Relaxed structures from a DFT study of W at the coincidence interface of Ru(0001) with O-terminated α-quartz SiO2(0001)

They can include metastable forms and reference structures, such as a clean host or a free molecule. Learned potentials proposed many of the starting structures, and made any amorphous part.

A periodic cell (O48Ru90Si20W), relaxed in r2SCAN with the first 25 atoms held:
159
Lattice="9.4652 2.342 0 -6.7608 7.0261 0 0.3336 -0.0335 25.4261" pbc="T T T"
Si 2.09 1.326 21.896
Si 6.592 3.058 21.914
Si 3.557 6.033 21.892
Si -1.089 5.077 21.99
O 6.552 4.449 22.728
O 3.452 4.636 22.679
O 1.813 2.608 22.83
O -4.709 7.048 22.891
O 6.249 1.89 23.028
O -1.665 6.231 23.013
O 3.222 7.204 22.991
O -0.812 3.856 23.058
Ru -3.401 7.061 24.588
Ru -0.599 7.055 24.646
Ru 7.449 2.318 24.739
Ru -0.624 2.4 24.715
Ru 2.076 2.408 24.726
Ru 4.856 2.367 24.683
Ru -1.95 4.682 24.677
Ru 0.694 4.678 24.705
Ru 3.458 4.68 24.659
Ru 6.185 4.686 24.655
Ru 2.101 7.044 24.679
Ru -5.979 7.071 24.673
Ru 4.692 7.06 24.674
Ru 1.763 0.83 1.289
Ru -2.319 3.175 1.302
Ru 0.402 3.173 1.325
Ru 3.115 3.179 1.305
Ru 5.805 3.2 1.317
Ru 8.521 3.173 1.297
Ru -3.662 5.536 1.264
Ru -0.962 5.537 1.287
Ru 1.752 5.516 1.276
Ru 4.461 5.521 1.279
Ru -2.301 7.856 1.279
Ru 0.399 7.86 1.328
Ru 3.086 7.868 1.31
Ru -0.955 2.397 3.447
Ru 1.76 2.398 3.432
Ru 4.453 2.397 3.429
Ru 7.166 2.407 3.446
Ru -2.318 4.743 3.419
Ru 0.407 4.745 3.425
Ru 5.796 4.747 3.435
Ru -6.36 7.088 3.436
Ru -3.652 7.082 3.43
Ru -0.956 7.084 3.433
Ru 1.752 7.073 3.431
Ru 4.457 7.08 3.423
Ru 3.105 4.74 3.45
Ru 1.758 0.829 5.573
Ru -2.307 3.178 5.569
Ru 0.403 3.178 5.584
Ru 3.108 3.177 5.577
Ru 5.805 3.176 5.588
Ru 8.515 3.172 5.57
Ru -3.659 5.522 5.565
Ru -0.955 5.518 5.569
Ru 1.756 5.515 5.573
Ru 4.455 5.52 5.574
Ru -2.302 7.858 5.568
Ru 0.397 7.858 5.566
Ru 3.105 7.856 5.593
Ru -0.952 2.393 7.705
Ru 1.751 2.388 7.699
Ru 4.464 2.385 7.712
Ru 7.158 2.394 7.711
Ru -2.3 4.737 7.705
Ru 0.394 4.735 7.696
Ru 3.111 4.73 7.734
Ru 5.805 4.72 7.706
Ru -6.35 7.079 7.71
Ru -3.645 7.079 7.717
Ru -0.963 7.077 7.718
Ru 1.749 7.081 7.701
Ru 4.462 7.072 7.709
Ru -2.312 3.157 9.817
Ru 0.396 3.166 9.819
Ru 8.514 3.173 9.821
Ru 1.774 5.512 9.807
Ru 0.373 7.849 9.848
Ru 3.106 7.827 9.812
Ru 1.793 0.81 9.851
Ru 3.106 3.206 9.88
Ru 5.803 3.162 9.875
Ru -3.649 5.526 9.853
Ru -0.957 5.532 9.868
Ru 4.433 5.487 9.854
Ru -2.309 7.84 9.903
Ru 1.688 2.351 11.848
Ru 0.465 4.711 11.812
Ru -6.398 7.023 11.816
Ru 1.721 7.065 11.844
Ru -0.923 2.403 11.864
Ru 7.259 2.408 11.894
Ru 4.461 2.455 11.901
Ru -2.323 4.632 11.86
Ru 5.826 4.779 11.902
Ru 4.426 7.097 11.866
Ru -0.853 7.022 12.005
Ru -3.73 6.962 12.052
W 3.084 4.58 12.252
O -2.276 8.01 13.441
O 8.852 2.167 13.588
O -3.019 3.634 13.579
O 1.625 4.613 13.671
O -4.557 5.743 13.701
O 0.455 6.933 13.652
O -0.745 2.414 13.83
O 3.915 3.463 13.774
Si -0.334 1.068 14.609
Si 4.458 2.168 14.627
Si -3.738 4.661 14.614
Si 1.032 5.799 14.656
O 1.214 1.256 15.07
O 5.92 2.594 15.129
O -2.624 5.412 15.512
O 2.207 6.464 15.524
O -0.032 5.107 15.63
O 4.785 6.132 15.594
O 3.603 1.673 15.888
O 8.349 3.033 15.977
Si 2.091 1.378 16.413
Si 6.869 2.619 16.442
Si -1.393 5.01 16.482
Si 3.446 6.085 16.484
O -1.562 3.515 17.057
O 3.239 4.602 17.077
O 0.038 8.177 17.093
O -4.743 7.046 17.265
O 1.634 2.589 17.384
O 6.428 3.718 17.543
O -1.355 6.038 17.72
O 3.517 7.11 17.71
Si -2.255 2.627 18.219
Si 2.356 3.802 18.174
Si -0.721 7.403 18.291
Si -5.453 6.134 18.394
O 4.837 1.251 18.889
O 1.231 4.744 18.856
O 6.09 5.84 18.976
O 2.68 9.145 19.014
O -1.132 2.134 19.273
O 3.301 3.288 19.363
O 0.364 7.119 19.45
O -4.342 5.849 19.538
Si 4.301 2.235 20.046
Si 1.152 5.847 20.044
Si -0.426 0.923 20.081
Si -3.569 4.571 20.164
O 2.625 6.211 20.572
O 0.958 1.385 20.747
O 5.523 3.041 20.708
O -2.112 4.929 20.762
O 3.536 1.373 21.172
O 8.041 2.745 21.242
O 0.355 5.352 21.352
O 5.052 6.309 21.374

A periodic cell (O48Ru90Si20W), relaxed in r2SCAN with the first 25 atoms held:
159
Lattice="9.4652 2.342 0 -6.7608 7.0261 0 0.3336 -0.0335 25.4261" pbc="T T T"
Si 2.09 1.326 21.896
Si 6.592 3.058 21.914
Si 3.557 6.033 21.892
Si -1.089 5.077 21.99
O 6.552 4.449 22.728
O 3.452 4.636 22.679
O 1.813 2.608 22.83
O -4.709 7.048 22.891
O 6.249 1.89 23.028
O -1.665 6.231 23.013
O 3.222 7.204 22.991
O -0.812 3.856 23.058
Ru -3.401 7.061 24.588
Ru -0.599 7.055 24.646
Ru 7.449 2.318 24.739
Ru -0.624 2.4 24.715
Ru 2.076 2.408 24.726
Ru 4.856 2.367 24.683
Ru -1.95 4.682 24.677
Ru 0.694 4.678 24.705
Ru 3.458 4.68 24.659
Ru 6.185 4.686 24.655
Ru 2.101 7.044 24.679
Ru -5.979 7.071 24.673
Ru 4.692 7.06 24.674
Ru 1.768 0.832 1.288
Ru -2.314 3.178 1.301
Ru 0.407 3.176 1.325
Ru 3.12 3.179 1.304
Ru 5.812 3.201 1.317
Ru 8.527 3.175 1.295
Ru -3.656 5.538 1.263
Ru -0.956 5.541 1.284
Ru 1.756 5.519 1.278
Ru 4.465 5.524 1.28
Ru -2.295 7.857 1.276
Ru 0.403 7.862 1.327
Ru 3.092 7.871 1.309
Ru -0.944 2.402 3.443
Ru 1.775 2.402 3.431
Ru 4.465 2.402 3.43
Ru 7.178 2.411 3.442
Ru 3.118 4.747 3.436
Ru -2.305 4.75 3.416
Ru 0.418 4.754 3.426
Ru 5.809 4.755 3.432
Ru -6.348 7.095 3.436
Ru -3.639 7.086 3.427
Ru -0.943 7.09 3.443
Ru 1.763 7.079 3.433
Ru 4.472 7.086 3.426
Ru 1.777 0.841 5.571
Ru -2.286 3.186 5.565
Ru 0.425 3.184 5.568
Ru 3.128 3.188 5.568
Ru 5.826 3.183 5.589
Ru 8.536 3.186 5.565
Ru -3.637 5.53 5.576
Ru -0.934 5.527 5.572
Ru 1.773 5.525 5.576
Ru 4.475 5.53 5.576
Ru -2.282 7.869 5.568
Ru 0.418 7.869 5.572
Ru 3.127 7.868 5.582
Ru 0.44 0.073 7.706
Ru -0.92 2.412 7.703
Ru 1.785 2.398 7.704
Ru 4.493 2.405 7.717
Ru 7.184 2.408 7.7
Ru -2.268 4.75 7.699
Ru 0.426 4.747 7.697
Ru 5.832 4.74 7.708
Ru 3.14 4.751 7.719
Ru -3.626 7.087 7.705
Ru -0.93 7.091 7.725
Ru 1.776 7.084 7.699
Ru 4.497 7.083 7.715
Ru -2.268 3.177 9.819
Ru 0.431 3.167 9.826
Ru 3.158 3.204 9.848
Ru 8.545 3.2 9.812
Ru -3.598 5.548 9.845
Ru 1.785 5.521 9.832
Ru 3.141 7.862 9.803
Ru 1.822 0.831 9.867
Ru 5.843 3.163 9.872
Ru 4.48 5.512 9.865
Ru -0.927 5.563 9.864
Ru -2.267 7.867 9.865
Ru 0.399 7.859 9.856
Ru 0.48 4.722 11.841
Ru -6.379 7.056 11.803
Ru 1.807 7.086 11.826
Ru 4.504 7.148 11.834
Ru -0.893 2.413 11.873
Ru 1.828 2.419 11.874
Ru 7.282 2.424 11.887
Ru 4.505 2.458 11.917
Ru -2.273 4.674 11.879
Ru 3.066 4.761 11.938
Ru 5.864 4.788 11.9
Ru -3.665 6.982 12.043
W -0.814 7.045 12.181
O -2.241 7.911 13.423
O 2.021 9.107 13.548
O -3.067 3.637 13.569
O 1.521 4.851 13.602
O 3.437 3.077 13.66
O -4.553 5.779 13.694
O -0.85 2.334 13.83
O 0.043 6.964 13.938
Si -0.465 0.98 14.604
Si 4.256 2.059 14.622
Si -3.79 4.656 14.612
Si 0.898 5.833 14.738
O 1.05 1.165 15.134
O 5.637 2.692 15.149
O -2.65 5.34 15.532
O 4.67 6.151 15.552
O 2.082 6.525 15.585
O -0.037 4.977 15.73
O 3.489 1.44 15.879
O 8.136 2.935 15.909
Si 1.978 1.245 16.439
Si 6.658 2.573 16.409
Si -1.44 4.9 16.515
Si 3.349 6.047 16.467
O -1.649 3.396 17.049
O 3.126 4.525 16.967
O -0.183 8.096 16.983
O -4.864 6.898 17.255
O 1.612 2.467 17.434
O 6.329 3.625 17.593
O -1.417 5.912 17.773
O 3.47 6.961 17.781
Si 2.342 3.725 18.143
Si 7.156 4.864 18.238
Si -0.776 7.306 18.264
Si -5.507 6.007 18.431
O 4.824 1.141 18.948
O 1.242 4.649 18.887
O 6.079 5.756 19.027
O 2.653 9.036 19.08
O -1.148 2.034 19.248
O 3.373 3.263 19.282
O 0.413 7.062 19.328
O -4.345 5.782 19.534
Si 4.319 2.21 20.036
Si 1.164 5.812 20.016
Si -0.424 0.865 20.097
Si -3.562 4.524 20.179
O 2.63 6.191 20.566
O 0.964 1.361 20.735
O 5.547 3.02 20.688
O -2.108 4.902 20.764
O 3.536 1.4 21.185
O 8.055 2.73 21.285
O 0.341 5.387 21.336
O 5.061 6.302 21.407

A periodic cell (O48Ru90Si20W), relaxed in r2SCAN with the first 25 atoms held:
159
Lattice="9.4652 2.342 0 -6.7608 7.0261 0 0.3336 -0.0335 25.4261" pbc="T T T"
Si 2.09 1.326 21.896
Si 6.592 3.058 21.914
Si 3.557 6.033 21.892
Si -1.089 5.077 21.99
O 6.552 4.449 22.728
O 3.452 4.636 22.679
O 1.813 2.608 22.83
O -4.709 7.048 22.891
O 6.249 1.89 23.028
O -1.665 6.231 23.013
O 3.222 7.204 22.991
O -0.812 3.856 23.058
Ru -3.401 7.061 24.588
Ru -0.599 7.055 24.646
Ru 7.449 2.318 24.739
Ru -0.624 2.4 24.715
Ru 2.076 2.408 24.726
Ru 4.856 2.367 24.683
Ru -1.95 4.682 24.677
Ru 0.694 4.678 24.705
Ru 3.458 4.68 24.659
Ru 6.185 4.686 24.655
Ru 2.101 7.044 24.679
Ru -5.979 7.071 24.673
Ru 4.692 7.06 24.674
Ru 1.761 0.834 1.289
Ru -2.321 3.18 1.302
Ru 0.399 3.177 1.324
Ru 3.115 3.181 1.304
Ru 5.803 3.203 1.316
Ru 8.52 3.177 1.295
Ru -3.664 5.541 1.263
Ru -0.963 5.543 1.286
Ru 1.75 5.52 1.279
Ru 4.459 5.526 1.279
Ru -2.303 7.861 1.276
Ru 0.396 7.864 1.327
Ru 3.085 7.873 1.31
Ru -0.96 2.406 3.444
Ru 1.759 2.405 3.43
Ru 4.448 2.406 3.441
Ru 7.162 2.415 3.443
Ru -2.321 4.753 3.418
Ru 0.401 4.757 3.425
Ru 3.102 4.75 3.438
Ru 5.791 4.759 3.433
Ru -6.363 7.099 3.437
Ru -3.656 7.094 3.429
Ru -0.96 7.095 3.432
Ru 1.746 7.084 3.434
Ru 4.456 7.091 3.425
Ru 1.753 0.847 5.581
Ru -2.314 3.196 5.563
Ru 0.393 3.192 5.568
Ru 3.101 3.192 5.573
Ru 5.8 3.191 5.582
Ru 8.511 3.188 5.565
Ru -3.667 5.537 5.567
Ru -0.958 5.533 5.567
Ru 1.747 5.532 5.572
Ru 4.45 5.538 5.575
Ru -2.312 7.876 5.57
Ru 0.39 7.875 5.572
Ru 3.1 7.874 5.583
Ru 0.406 0.076 7.712
Ru -0.968 2.413 7.698
Ru 1.742 2.403 7.694
Ru 4.453 2.404 7.736
Ru 7.151 2.408 7.698
Ru -2.306 4.758 7.703
Ru 0.382 4.753 7.702
Ru 3.112 4.759 7.709
Ru 5.789 4.753 7.698
Ru -3.662 7.102 7.716
Ru -0.964 7.102 7.702
Ru 1.738 7.106 7.707
Ru 4.452 7.088 7.716
Ru -2.323 3.182 9.82
Ru 0.371 3.176 9.811
Ru 8.5 3.2 9.818
Ru 1.756 5.537 9.817
Ru 0.357 7.879 9.847
Ru 3.096 7.862 9.819
Ru 1.785 0.843 9.871
Ru 3.108 3.19 9.858
Ru 5.789 3.173 9.883
Ru 4.44 5.513 9.866
Ru -3.665 5.554 9.857
Ru -0.966 5.561 9.851
Ru -2.33 7.869 9.889
Ru 0.358 0.041 11.822
Ru 0.428 4.716 11.796
Ru 1.677 7.112 11.841
Ru -0.959 2.412 11.873
Ru 1.698 2.425 11.86
Ru 7.239 2.423 11.899
Ru -2.313 4.681 11.861
Ru 3.014 4.758 11.922
Ru 5.818 4.815 11.909
Ru 4.435 7.13 11.859
W 4.426 2.544 12.015
Ru -0.873 7.065 12.001
Ru -3.745 7.006 12.066
O -2.24 7.98 13.412
O 8.865 2.174 13.596
O -3.034 3.66 13.566
O 1.577 4.505 13.566
O 0.462 6.869 13.637
O -4.555 5.764 13.71
O -0.777 2.409 13.84
O 4.007 3.28 13.842
Si -0.314 1.077 14.614
Si -3.719 4.689 14.621
Si 1.071 5.688 14.585
Si 4.521 2.03 14.729
O 1.239 1.289 15.053
O 5.999 2.398 15.209
O 2.281 6.355 15.41
O -2.556 5.432 15.466
O 0.028 5.061 15.635
O 4.854 6.176 15.658
O 3.642 1.508 15.953
O 8.409 3.024 16.002
Si 2.091 1.325 16.421
Si 6.954 2.566 16.502
Si -1.349 5.006 16.462
Si 3.464 6.044 16.457
O -1.56 3.523 17.054
O 3.277 4.558 17.058
O -4.826 6.979 17.232
O 0.184 8.159 17.221
O 1.674 2.547 17.394
O 6.46 3.705 17.536
O -1.32 6.048 17.691
O 3.422 7.065 17.697
Si -2.237 2.622 18.214
Si 2.382 3.782 18.164
Si -0.694 7.383 18.33
Si -5.51 6.076 18.382
O 1.256 4.735 18.834
O 4.848 1.243 18.882
O 6.104 5.813 18.988
O 2.653 9.11 19.036
O -1.106 2.129 19.261
O 3.314 3.284 19.369
O -4.368 5.806 19.501
O 0.317 7.067 19.54
Si 4.309 2.222 20.045
Si -0.422 0.915 20.082
Si 1.157 5.8 20.057
Si -3.57 4.56 20.159
O 2.626 6.195 20.573
O 0.967 1.373 20.739
O 5.529 3.031 20.705
O -2.119 4.948 20.761
O 3.538 1.365 21.172
O 8.046 2.756 21.251
O 0.374 5.271 21.36
O 5.054 6.311 21.378

A periodic cell (O48Ru90Si20W), relaxed in r2SCAN with the first 25 atoms held:
159
Lattice="9.4652 2.342 0 -6.7608 7.0261 0 0.3336 -0.0335 25.4261" pbc="T T T"
Si 2.09 1.326 21.896
Si 6.592 3.058 21.914
Si 3.557 6.033 21.892
Si -1.089 5.077 21.99
O 6.552 4.449 22.728
O 3.452 4.636 22.679
O 1.813 2.608 22.83
O -4.709 7.048 22.891
O 6.249 1.89 23.028
O -1.665 6.231 23.013
O 3.222 7.204 22.991
O -0.812 3.856 23.058
Ru -3.401 7.061 24.588
Ru -0.599 7.055 24.646
Ru 7.449 2.318 24.739
Ru -0.624 2.4 24.715
Ru 2.076 2.408 24.726
Ru 4.856 2.367 24.683
Ru -1.95 4.682 24.677
Ru 0.694 4.678 24.705
Ru 3.458 4.68 24.659
Ru 6.185 4.686 24.655
Ru 2.101 7.044 24.679
Ru -5.979 7.071 24.673
Ru 4.692 7.06 24.674
Ru 1.762 0.832 1.288
Ru -2.32 3.179 1.302
Ru 0.4 3.175 1.324
Ru 3.115 3.179 1.305
Ru 5.805 3.201 1.318
Ru 8.521 3.175 1.297
Ru -3.663 5.54 1.264
Ru -0.963 5.541 1.286
Ru 1.751 5.519 1.279
Ru 4.46 5.526 1.28
Ru -2.304 7.857 1.276
Ru 0.398 7.863 1.328
Ru 3.086 7.871 1.31
Ru -0.957 2.403 3.445
Ru 1.761 2.403 3.431
Ru 4.449 2.403 3.433
Ru 7.165 2.412 3.444
Ru 3.103 4.747 3.439
Ru -2.319 4.751 3.417
Ru 0.403 4.753 3.427
Ru 5.795 4.755 3.433
Ru -6.361 7.094 3.438
Ru -3.653 7.089 3.44
Ru -0.958 7.09 3.434
Ru 1.749 7.08 3.434
Ru 4.457 7.087 3.427
Ru 1.755 0.843 5.579
Ru -2.308 3.186 5.564
Ru 0.398 3.189 5.572
Ru 3.104 3.187 5.575
Ru 5.803 3.188 5.581
Ru 8.51 3.182 5.567
Ru -3.661 5.531 5.572
Ru -0.956 5.529 5.577
Ru 1.75 5.526 5.577
Ru 4.452 5.53 5.574
Ru -2.308 7.868 5.57
Ru 0.397 7.868 5.568
Ru 3.104 7.868 5.586
Ru -0.955 2.402 7.701
Ru 1.754 2.408 7.696
Ru 4.455 2.406 7.714
Ru 7.151 2.406 7.711
Ru -2.299 4.747 7.696
Ru 3.107 4.744 7.726
Ru 5.801 4.74 7.709
Ru 0.389 4.751 7.711
Ru -6.356 7.088 7.703
Ru -3.652 7.094 7.73
Ru -0.963 7.092 7.707
Ru 1.749 7.095 7.713
Ru 4.452 7.086 7.706
Ru -2.308 3.17 9.82
Ru 0.385 3.166 9.819
Ru 8.508 3.189 9.818
Ru 1.765 5.525 9.842
Ru 3.113 7.86 9.826
Ru 1.794 0.829 9.865
Ru 3.118 3.184 9.855
Ru 5.799 3.172 9.884
Ru 4.442 5.515 9.869
Ru -3.649 5.557 9.864
Ru -0.968 5.555 9.854
Ru -2.305 7.852 9.868
Ru 0.376 7.857 9.855
Ru 0.408 4.707 11.813
Ru -6.409 7.05 11.824
Ru -0.935 2.391 11.876
Ru 1.744 2.408 11.867
Ru 7.23 2.416 11.893
Ru 4.44 2.485 11.934
Ru -2.301 4.658 11.863
Ru 3.02 4.7 11.947
Ru 5.822 4.803 11.892
Ru 1.717 7.099 11.858
Ru 4.436 7.112 11.866
Ru -0.888 7.027 12.014
W -3.744 6.986 12.146
O -2.331 7.909 13.441
O 8.901 2.147 13.606
O -3.08 3.703 13.557
O 1.53 4.482 13.579
O 0.455 6.867 13.645
O -0.862 2.378 13.848
O 3.963 3.334 13.778
O -4.408 5.912 13.766
Si -0.342 1.066 14.62
Si 1.076 5.691 14.593
Si 4.472 2.088 14.656
Si -3.666 4.739 14.656
O 1.199 1.332 15.068
O 5.964 2.422 15.147
O 2.317 6.363 15.367
O -2.48 5.433 15.493
O 0.086 5.076 15.703
O 4.871 6.253 15.672
O 3.614 1.584 15.914
O 8.376 2.988 15.994
Si 2.082 1.372 16.416
Si 3.472 6.078 16.45
Si 6.901 2.56 16.461
Si -1.3 4.99 16.509
O -1.534 3.496 17.059
O 3.292 4.596 17.06
O -4.814 7.021 17.23
O 0.109 8.146 17.171
O 1.672 2.587 17.4
O 6.434 3.703 17.51
O 3.409 7.106 17.68
O -1.314 6.01 17.755
Si -2.249 2.604 18.206
Si 2.393 3.817 18.163
Si -0.71 7.385 18.333
Si -5.5 6.104 18.373
O 1.264 4.769 18.831
O 4.829 1.242 18.883
O 6.099 5.816 18.97
O 2.661 9.122 19.036
O -1.136 2.113 19.27
O 3.323 3.307 19.367
O -4.359 5.81 19.487
O 0.334 7.11 19.529
Si 4.305 2.233 20.042
Si -0.426 0.914 20.09
Si -3.57 4.559 20.147
Si 1.156 5.832 20.054
O 2.623 6.212 20.579
O 0.963 1.381 20.743
O 5.536 3.029 20.699
O -2.122 4.939 20.763
O 3.535 1.376 21.169
O 8.05 2.749 21.263
O 0.365 5.294 21.35
O 5.05 6.308 21.364

A periodic cell (O48Ru90Si20W), relaxed in r2SCAN with the first 25 atoms held:
159
Lattice="9.4652 2.342 0 -6.7608 7.0261 0 0.3336 -0.0335 25.4261" pbc="T T T"
Si 2.09 1.326 21.896
Si 6.592 3.058 21.914
Si 3.557 6.033 21.892
Si -1.089 5.077 21.99
O 6.552 4.449 22.728
O 3.452 4.636 22.679
O 1.813 2.608 22.83
O -4.709 7.048 22.891
O 6.249 1.89 23.028
O -1.665 6.231 23.013
O 3.222 7.204 22.991
O -0.812 3.856 23.058
Ru -3.401 7.061 24.588
Ru -0.599 7.055 24.646
Ru 7.449 2.318 24.739
Ru -0.624 2.4 24.715
Ru 2.076 2.408 24.726
Ru 4.856 2.367 24.683
Ru -1.95 4.682 24.677
Ru 0.694 4.678 24.705
Ru 3.458 4.68 24.659
Ru 6.185 4.686 24.655
Ru 2.101 7.044 24.679
Ru -5.979 7.071 24.673
Ru 4.692 7.06 24.674
Ru 1.759 0.83 1.289
Ru -2.325 3.175 1.299
Ru 0.397 3.172 1.325
Ru 3.112 3.177 1.305
Ru 5.801 3.2 1.314
Ru 8.517 3.174 1.297
Ru -3.665 5.534 1.265
Ru -0.967 5.539 1.287
Ru 1.748 5.516 1.28
Ru 4.458 5.522 1.28
Ru -2.306 7.855 1.28
Ru 0.395 7.86 1.329
Ru 3.082 7.868 1.311
Ru -0.965 2.395 3.445
Ru 1.753 2.395 3.433
Ru 4.443 2.397 3.432
Ru 7.158 2.407 3.444
Ru -2.327 4.742 3.419
Ru 0.397 4.746 3.426
Ru 3.097 4.738 3.437
Ru 5.788 4.747 3.447
Ru -6.369 7.09 3.438
Ru -3.661 7.081 3.432
Ru -0.964 7.082 3.434
Ru 1.743 7.073 3.434
Ru 4.453 7.079 3.425
Ru 1.746 0.829 5.577
Ru -2.321 3.175 5.567
Ru 0.391 3.176 5.573
Ru 3.096 3.175 5.582
Ru 5.793 3.176 5.58
Ru 8.502 3.171 5.582
Ru -3.673 5.518 5.577
Ru -0.966 5.519 5.567
Ru 1.737 5.513 5.574
Ru 4.443 5.521 5.577
Ru -2.318 7.856 5.572
Ru 0.387 7.853 5.564
Ru 3.092 7.858 5.58
Ru -0.971 2.386 7.694
Ru 1.738 2.38 7.71
Ru 4.441 2.384 7.715
Ru 7.144 2.386 7.701
Ru -2.321 4.733 7.697
Ru 0.369 4.733 7.711
Ru 3.095 4.729 7.71
Ru 5.785 4.722 7.727
Ru -6.366 7.081 7.713
Ru -3.668 7.074 7.724
Ru -0.975 7.077 7.71
Ru 1.73 7.076 7.706
Ru 4.449 7.07 7.707
Ru -2.335 3.139 9.813
Ru 0.366 3.151 9.822
Ru 3.099 3.181 9.849
Ru 8.481 3.176 9.825
Ru 1.737 5.506 9.826
Ru 0.356 7.845 9.849
Ru 3.087 7.835 9.806
Ru 1.771 0.812 9.873
Ru 5.79 3.176 9.872
Ru -3.667 5.513 9.864
Ru -0.99 5.53 9.87
Ru 4.453 5.493 9.884
Ru -2.336 7.832 9.893
Ru 0.38 4.686 11.821
Ru -6.432 7.033 11.817
Ru 1.689 7.066 11.839
Ru -0.95 2.371 11.875
Ru 1.7 2.401 11.858
Ru 4.421 2.441 11.887
Ru 7.236 2.409 11.902
Ru -2.343 4.602 11.862
Ru 3.006 4.713 11.899
Ru 4.433 7.132 11.866
Ru -3.721 6.954 12.036
Ru -0.896 7.053 12.001
W 5.651 4.714 12.206
O -2.215 8.072 13.467
O 8.93 2.147 13.629
O -3.064 3.538 13.646
O 1.65 4.403 13.585
O 0.517 6.774 13.615
O 4.543 3.626 13.711
O -4.49 5.711 13.726
O -0.761 2.387 13.853
Si -0.239 1.07 14.618
Si 4.704 2.243 14.618
Si 1.173 5.627 14.575
Si -3.647 4.685 14.665
O 1.325 1.316 15.002
O 6.181 2.395 15.2
O 2.409 6.317 15.342
O -2.418 5.429 15.397
O 0.155 5.059 15.683
O 3.682 1.912 15.812
O 4.971 6.214 15.761
O 8.546 3.038 16.047
Si 2.192 1.508 16.347
Si 7.078 2.596 16.528
Si -1.252 5.041 16.459
Si 3.534 6.142 16.48
O -1.5 3.578 17.078
O 3.352 4.722 17.21
O -4.627 7.192 17.247
O 1.686 2.717 17.298
O 0.273 8.209 17.282
O 6.535 3.753 17.518
O 3.456 7.305 17.575
O -1.28 6.123 17.651
Si -2.217 2.688 18.219
Si 2.386 3.873 18.185
Si -5.418 6.258 18.321
Si -0.669 7.441 18.34
O 1.228 4.792 18.846
O 4.856 1.305 18.852
O 6.09 5.877 18.947
O 2.719 9.269 18.956
O -1.125 2.223 19.318
O 3.258 3.28 19.393
O -4.345 5.876 19.481
O 0.284 7.107 19.593
Si 4.292 2.239 20.044
Si -0.425 0.978 20.077
Si -3.578 4.608 20.139
Si 1.141 5.839 20.082
O 2.619 6.216 20.578
O 5.503 3.047 20.723
O 0.951 1.412 20.767
O -2.12 4.962 20.757
O 3.533 1.349 21.156
O 8.031 2.753 21.21
O 5.042 6.336 21.346
O 0.379 5.281 21.382
